Relaxed structures: AlAs/AlP on GaAs0.4375P0.5625(110)

Each layer is strained to the substrate's lattice, and an alloy is one quasirandom cell.

A superlattice of the two layers (Al16As8P8), relaxed in r2SCAN:
32
Lattice="3.9103 0 0 0 5.53 0 0 0 31.6254" pbc="T T T"
Al 0 0.046 0.995
As 1.955 4.142 1.015
As 0 1.38 3.044
Al 1.955 2.805 3.056
Al 0 0.036 5.083
As 1.955 4.147 5.091
As 0 1.381 7.12
Al 1.955 2.8 7.125
Al 0 0.035 9.156
As 1.955 4.146 9.161
As 0 1.382 11.19
Al 1.955 2.801 11.198
Al 0 0.039 13.226
As 1.955 4.145 13.237
As 0 1.377 15.266
Al 1.955 2.811 15.286
P 1.955 4.143 17.243
Al 0 5.493 17.261
P 0 1.374 19.163
Al 1.955 2.736 19.153
P 1.955 4.137 21.071
Al 0 5.505 21.079
P 0 1.373 22.996
Al 1.955 2.741 22.992
P 1.955 4.138 24.91
Al 0 5.506 24.915
P 0 1.372 26.835
Al 1.955 2.74 26.828
P 1.955 4.139 28.744
Al 0 5.501 28.753
Al 1.955 2.728 30.646
P 0 1.378 30.664
